Relaxed surfaces of TaS2 (P63/mmc)

Miller indices refer to the conventional cell with roughly a = 3.3 Å, c = 23.4 Å. A slab's termination, or an adsorbate's site, needn't be the most stable one. Unless it was free, the lattice is the bulk crystal's, which may come from another functional.

A (0001) slab with Cl added as an adsorbate (ClS64Ta32, net moment 0.2 μB), relaxed in r2SCAN with the first 48 atoms held:
97
Lattice="6.6863 0 0 0 11.5896 0 0 0 35.9409" pbc="T T F"
S 0 1.916 5.958
S 3.343 1.916 5.958
S 1.672 4.814 5.958
S 5.015 4.814 5.958
S 0 7.711 5.958
S 3.343 7.711 5.958
S 1.672 10.609 5.958
S 5.015 10.609 5.958
Ta 1.672 2.882 7.491
Ta 5.015 2.882 7.491
Ta 0 5.78 7.491
Ta 3.343 5.78 7.491
Ta 1.672 8.677 7.491
Ta 5.015 8.677 7.491
Ta 0 11.575 7.491
Ta 3.343 11.575 7.491
S 1.672 0.951 9.015
S 5.015 0.951 9.015
S 0 3.849 9.015
S 3.343 3.849 9.015
S 1.672 6.746 9.015
S 5.015 6.746 9.015
S 0 9.643 9.015
S 3.343 9.643 9.015
S 0 1.925 12.171
S 3.343 1.925 12.171
S 1.672 4.823 12.168
S 5.015 4.823 12.168
S 0 7.72 12.171
S 3.343 7.72 12.171
S 1.672 10.618 12.168
S 5.015 10.618 12.168
Ta 1.672 2.904 13.715
Ta 5.015 2.904 13.715
Ta 0 5.784 13.715
Ta 3.343 5.784 13.715
Ta 1.672 8.699 13.715
Ta 5.015 8.699 13.715
Ta 0 11.578 13.715
Ta 3.343 11.578 13.715
S 0 1.925 15.258
S 3.343 1.925 15.258
S 1.672 4.823 15.261
S 5.015 4.823 15.261
S 0 7.72 15.258
S 3.343 7.72 15.258
S 1.672 10.618 15.261
S 5.015 10.618 15.261
S 1.669 1.017 18.414
S 5.011 1.017 18.413
S 3.34 3.864 18.358
S 6.683 3.863 18.361
S 1.669 6.733 18.44
S 5.011 6.733 18.44
S 3.34 9.674 18.521
S 6.683 9.679 18.523
Ta 3.341 0.169 19.969
Ta 6.683 0.184 19.971
Ta 1.671 3.039 19.951
Ta 5.009 3.039 19.951
Ta 3.34 5.67 19.978
Ta 6.683 5.674 19.973
Ta 1.666 8.572 19.952
Ta 5.014 8.571 19.952
S 5.013 10.65 21.399
S 1.668 10.65 21.399
S 3.34 1.994 21.497
S 6.683 2.001 21.504
S 3.34 7.714 21.497
S 6.683 7.71 21.5
S 1.667 4.858 21.572
S 5.013 4.858 21.571
S 1.66 0.96 24.627
S 5.025 0.96 24.627
S 3.342 3.91 24.626
S 1.697 6.797 24.646
S 4.988 6.797 24.646
S -0.001 9.695 24.638
S 3.343 9.676 24.688
S -0.001 3.892 24.852
Ta -0.001 0.018 26.198
Ta 3.343 0.066 26.201
Ta 1.812 2.821 26.199
Ta 4.873 2.822 26.199
Ta 3.343 5.813 26.208
Ta -0.001 5.987 26.206
Ta 1.62 8.712 26.21
Ta 5.065 8.712 26.21
S -0.001 3.886 27.555
S 3.343 9.683 27.722
S 1.662 0.963 27.773
S 5.023 0.963 27.773
S 3.343 3.895 27.787
S 1.695 6.795 27.776
S 4.99 6.795 27.776
S -0.001 9.706 27.773
Cl -0.001 3.881 29.591

A (0001) slab with C added as an adsorbate (CS64Ta32), relaxed in RPBE with the first 72 atoms held:
97
Lattice="6.6863 0 0 0 11.5896 0 0 0 35.9853" pbc="T T F"
S 1.672 0.966 4.36
S 5.015 0.966 4.36
S 0 3.864 4.36
S 3.343 3.864 4.36
S 1.672 6.761 4.36
S 5.015 6.761 4.36
S 0 9.659 4.36
S 3.343 9.659 4.36
Ta 0 0.001 5.92
Ta 3.343 0.001 5.92
Ta 1.672 2.898 5.92
Ta 5.015 2.898 5.92
Ta 0 5.796 5.92
Ta 3.343 5.796 5.92
Ta 1.672 8.693 5.92
Ta 5.015 8.693 5.92
S 0 1.933 7.478
S 3.343 1.933 7.478
S 1.672 4.83 7.478
S 5.015 4.83 7.478
S 0 7.728 7.478
S 3.343 7.728 7.478
S 1.672 10.625 7.478
S 5.015 10.625 7.478
S 1.672 0.976 12.192
S 5.015 0.976 12.192
S 0 3.86 12.166
S 3.343 3.86 12.166
S 1.672 6.77 12.192
S 5.015 6.77 12.192
S 0 9.655 12.166
S 3.343 9.655 12.166
Ta 1.672 2.927 13.736
Ta 5.015 2.927 13.736
Ta 0 5.773 13.736
Ta 3.343 5.773 13.736
Ta 1.672 8.722 13.736
Ta 5.015 8.722 13.736
Ta 0 11.568 13.736
Ta 3.343 11.568 13.736
S 1.672 0.976 15.28
S 5.015 0.976 15.28
S 0 3.86 15.305
S 3.343 3.86 15.305
S 1.672 6.77 15.28
S 5.015 6.77 15.28
S 0 9.655 15.305
S 3.343 9.655 15.305
S 0 1.931 18.18
S 3.343 1.931 18.18
S 1.672 4.83 18.181
S 5.015 4.83 18.181
S 0 7.726 18.18
S 3.343 7.726 18.18
S 1.672 10.625 18.181
S 5.015 10.625 18.181
Ta 0 0.001 19.726
Ta 3.343 0.001 19.726
Ta 1.672 2.897 19.725
Ta 5.015 2.897 19.725
Ta 0 5.795 19.726
Ta 3.343 5.795 19.726
Ta 1.672 8.692 19.725
Ta 5.015 8.692 19.725
S 1.672 0.966 21.272
S 5.015 0.966 21.272
S 0 3.862 21.271
S 3.343 3.862 21.271
S 1.672 6.761 21.272
S 5.015 6.761 21.272
S 0 9.657 21.271
S 3.343 9.657 21.271
S 1.672 11.288 25.902
S 5.015 11.099 25.996
S 3.357 2.49 26.075
S 6.672 2.49 26.075
S 1.672 5.345 26.134
S 3.353 8.201 26.123
S 6.676 8.201 26.123
S 5.015 5.392 26.16
Ta 1.672 9.427 27.499
Ta 3.368 0.505 27.571
Ta 6.661 0.505 27.571
Ta 5.015 9.243 27.589
Ta 1.672 3.426 27.68
Ta 5.015 3.428 27.668
Ta 0.032 6.241 27.766
Ta 3.311 6.241 27.766
C 1.672 7.677 28.649
S 3.367 2.376 29.196
S 6.663 2.376 29.196
S 5.015 11.104 29.175
S 1.672 11.195 29.154
S 5.015 5.33 29.309
S 1.672 5.088 29.395
S 0.113 8.226 29.391
S 3.23 8.226 29.391

A (0001) slab with H added as an adsorbate (HS64Ta32), relaxed in RPBE with the first 72 atoms held:
97
Lattice="6.6863 0 0 0 11.5896 0 0 0 35.9853" pbc="T T F"
S 1.672 0.966 4.36
S 5.015 0.966 4.36
S 0 3.864 4.36
S 3.343 3.864 4.36
S 1.672 6.761 4.36
S 5.015 6.761 4.36
S 0 9.659 4.36
S 3.343 9.659 4.36
Ta 0 0.001 5.92
Ta 3.343 0.001 5.92
Ta 1.672 2.898 5.92
Ta 5.015 2.898 5.92
Ta 0 5.796 5.92
Ta 3.343 5.796 5.92
Ta 1.672 8.693 5.92
Ta 5.015 8.693 5.92
S 0 1.933 7.478
S 3.343 1.933 7.478
S 1.672 4.83 7.478
S 5.015 4.83 7.478
S 0 7.728 7.478
S 3.343 7.728 7.478
S 1.672 10.625 7.478
S 5.015 10.625 7.478
S 1.672 0.976 12.192
S 5.015 0.976 12.192
S 0 3.86 12.166
S 3.343 3.86 12.166
S 1.672 6.77 12.192
S 5.015 6.77 12.192
S 0 9.655 12.166
S 3.343 9.655 12.166
Ta 1.672 2.927 13.736
Ta 5.015 2.927 13.736
Ta 0 5.773 13.736
Ta 3.343 5.773 13.736
Ta 1.672 8.722 13.736
Ta 5.015 8.722 13.736
Ta 0 11.568 13.736
Ta 3.343 11.568 13.736
S 1.672 0.976 15.28
S 5.015 0.976 15.28
S 0 3.86 15.305
S 3.343 3.86 15.305
S 1.672 6.77 15.28
S 5.015 6.77 15.28
S 0 9.655 15.305
S 3.343 9.655 15.305
S 0 1.931 18.18
S 3.343 1.931 18.18
S 1.672 4.83 18.181
S 5.015 4.83 18.181
S 0 7.726 18.18
S 3.343 7.726 18.18
S 1.672 10.625 18.181
S 5.015 10.625 18.181
Ta 0 0.001 19.726
Ta 3.343 0.001 19.726
Ta 1.672 2.897 19.725
Ta 5.015 2.897 19.725
Ta 0 5.795 19.726
Ta 3.343 5.795 19.726
Ta 1.672 8.692 19.725
Ta 5.015 8.692 19.725
S 1.672 0.966 21.272
S 5.015 0.966 21.272
S 0 3.862 21.271
S 3.343 3.862 21.271
S 1.672 6.761 21.272
S 5.015 6.761 21.272
S 0 9.657 21.271
S 3.343 9.657 21.271
S 3.354 1.947 26.154
S 6.676 1.947 26.154
S 1.672 4.822 26.213
S 5.015 4.804 26.159
S 0.02 7.708 26.157
S 3.323 7.708 26.157
S 1.672 10.598 26.15
S 5.015 10.611 26.345
Ta 0.119 0.082 27.747
Ta 3.224 0.082 27.747
Ta 5.015 2.895 27.746
Ta 5.015 8.54 27.743
Ta 1.672 8.685 27.738
Ta 1.672 2.84 27.751
Ta 3.39 5.795 27.751
Ta 6.639 5.795 27.751
S 5.015 10.617 29.183
S 3.352 1.948 29.347
S 6.677 1.948 29.347
S 1.672 4.821 29.287
S 5.015 4.799 29.34
S 0.022 7.712 29.336
S 3.321 7.712 29.336
S 1.672 10.6 29.347
H 5.015 10.617 30.546

A (0001) slab with OH added as an adsorbate (HOS64Ta32), relaxed in RPBE with the first 72 atoms held:
98
Lattice="6.6863 0 0 0 11.5896 0 0 0 35.9853" pbc="T T F"
S 1.672 0.966 4.36
S 5.015 0.966 4.36
S 0 3.864 4.36
S 3.343 3.864 4.36
S 1.672 6.761 4.36
S 5.015 6.761 4.36
S 0 9.659 4.36
S 3.343 9.659 4.36
Ta 0 0.001 5.92
Ta 3.343 0.001 5.92
Ta 1.672 2.898 5.92
Ta 5.015 2.898 5.92
Ta 0 5.796 5.92
Ta 3.343 5.796 5.92
Ta 1.672 8.693 5.92
Ta 5.015 8.693 5.92
S 0 1.933 7.478
S 3.343 1.933 7.478
S 1.672 4.83 7.478
S 5.015 4.83 7.478
S 0 7.728 7.478
S 3.343 7.728 7.478
S 1.672 10.625 7.478
S 5.015 10.625 7.478
S 1.672 0.976 12.192
S 5.015 0.976 12.192
S 0 3.86 12.166
S 3.343 3.86 12.166
S 1.672 6.77 12.192
S 5.015 6.77 12.192
S 0 9.655 12.166
S 3.343 9.655 12.166
Ta 1.672 2.927 13.736
Ta 5.015 2.927 13.736
Ta 0 5.773 13.736
Ta 3.343 5.773 13.736
Ta 1.672 8.722 13.736
Ta 5.015 8.722 13.736
Ta 0 11.568 13.736
Ta 3.343 11.568 13.736
S 1.672 0.976 15.28
S 5.015 0.976 15.28
S 0 3.86 15.305
S 3.343 3.86 15.305
S 1.672 6.77 15.28
S 5.015 6.77 15.28
S 0 9.655 15.305
S 3.343 9.655 15.305
S 0 1.931 18.18
S 3.343 1.931 18.18
S 1.672 4.83 18.181
S 5.015 4.83 18.181
S 0 7.726 18.18
S 3.343 7.726 18.18
S 1.672 10.625 18.181
S 5.015 10.625 18.181
Ta 0 0.001 19.726
Ta 3.343 0.001 19.726
Ta 1.672 2.897 19.725
Ta 5.015 2.897 19.725
Ta 0 5.795 19.726
Ta 3.343 5.795 19.726
Ta 1.672 8.692 19.725
Ta 5.015 8.692 19.725
S 1.672 0.966 21.272
S 5.015 0.966 21.272
S 0 3.862 21.271
S 3.343 3.862 21.271
S 1.672 6.761 21.272
S 5.015 6.761 21.272
S 0 9.657 21.271
S 3.343 9.657 21.271
S 3.43 2.022 26.053
S 1.752 4.971 26.057
S 5.116 4.977 26.051
S 0.09 7.821 26.061
S 3.437 7.84 26.117
S 1.791 10.715 26.056
S 5.08 10.717 26.062
S 0.092 2.041 26.279
Ta 3.433 0.112 27.642
Ta 4.972 3.122 27.643
Ta 0.095 11.535 27.634
Ta 1.894 3.119 27.657
Ta 0.093 5.915 27.655
Ta 3.435 5.865 27.657
Ta 1.718 8.799 27.656
Ta 5.155 8.798 27.658
S 0.093 2.028 29.009
S 3.439 2.026 29.249
S 3.436 7.84 29.196
S 1.787 10.727 29.236
S 5.088 10.733 29.243
S 1.754 4.968 29.259
S 5.117 4.965 29.254
S 0.093 7.817 29.252
O 0.141 2.032 30.678
H 6.281 1.275 30.974

A (0001) slab with S added as an adsorbate (S65Ta32, net moment 0.5 μB), relaxed in r2SCAN with the first 48 atoms held:
97
Lattice="6.6863 0 0 0 11.5896 0 0 0 35.9409" pbc="T T F"
S 0 1.916 5.958
S 3.343 1.916 5.958
S 1.672 4.814 5.958
S 5.015 4.814 5.958
S 0 7.711 5.958
S 3.343 7.711 5.958
S 1.672 10.609 5.958
S 5.015 10.609 5.958
Ta 1.672 2.882 7.491
Ta 5.015 2.882 7.491
Ta 0 5.78 7.491
Ta 3.343 5.78 7.491
Ta 1.672 8.677 7.491
Ta 5.015 8.677 7.491
Ta 0 11.575 7.491
Ta 3.343 11.575 7.491
S 1.672 0.951 9.015
S 5.015 0.951 9.015
S 0 3.849 9.015
S 3.343 3.849 9.015
S 1.672 6.746 9.015
S 5.015 6.746 9.015
S 0 9.643 9.015
S 3.343 9.643 9.015
S 0 1.925 12.171
S 3.343 1.925 12.171
S 1.672 4.823 12.168
S 5.015 4.823 12.168
S 0 7.72 12.171
S 3.343 7.72 12.171
S 1.672 10.618 12.168
S 5.015 10.618 12.168
Ta 1.672 2.904 13.715
Ta 5.015 2.904 13.715
Ta 0 5.784 13.715
Ta 3.343 5.784 13.715
Ta 1.672 8.699 13.715
Ta 5.015 8.699 13.715
Ta 0 11.578 13.715
Ta 3.343 11.578 13.715
S 0 1.925 15.258
S 3.343 1.925 15.258
S 1.672 4.823 15.261
S 5.015 4.823 15.261
S 0 7.72 15.258
S 3.343 7.72 15.258
S 1.672 10.618 15.261
S 5.015 10.618 15.261
S 1.671 0.977 18.351
S 5.015 0.977 18.351
S 0 3.846 18.421
S 3.343 3.845 18.42
S 0 9.712 18.417
S 3.343 9.712 18.417
S 1.673 6.779 18.507
S 5.014 6.779 18.507
Ta 0 0.157 19.944
Ta 3.343 0.154 19.942
Ta 0 5.682 19.943
Ta 3.343 5.674 19.948
Ta 1.671 2.803 19.959
Ta 5.015 2.803 19.959
Ta 1.672 8.85 19.964
Ta 5.015 8.85 19.964
S 0 7.752 21.402
S 3.343 7.751 21.401
S 3.343 1.976 21.549
S 1.67 4.823 21.498
S 5.016 4.823 21.498
S 1.672 10.692 21.477
S 5.014 10.692 21.477
S 0 1.978 21.552
S 1.658 0.985 24.627
S 5.029 0.985 24.627
S 3.343 3.926 24.619
S 1.696 6.806 24.632
S 4.991 6.806 24.632
S 0 9.708 24.62
S 3.343 9.694 24.673
S 0 3.903 24.793
Ta 0 0.026 26.196
Ta 3.343 0.08 26.194
Ta 1.786 2.863 26.19
Ta 4.901 2.863 26.19
Ta 3.343 5.832 26.198
Ta 0 5.963 26.187
Ta 1.617 8.728 26.193
Ta 5.069 8.728 26.193
S 0 3.904 27.634
S 3.343 9.695 27.705
S 1.659 0.99 27.759
S 5.028 0.99 27.759
S 3.343 3.916 27.768
S 1.691 6.805 27.754
S 4.996 6.805 27.754
S 0 9.712 27.764
S 0 3.902 29.581
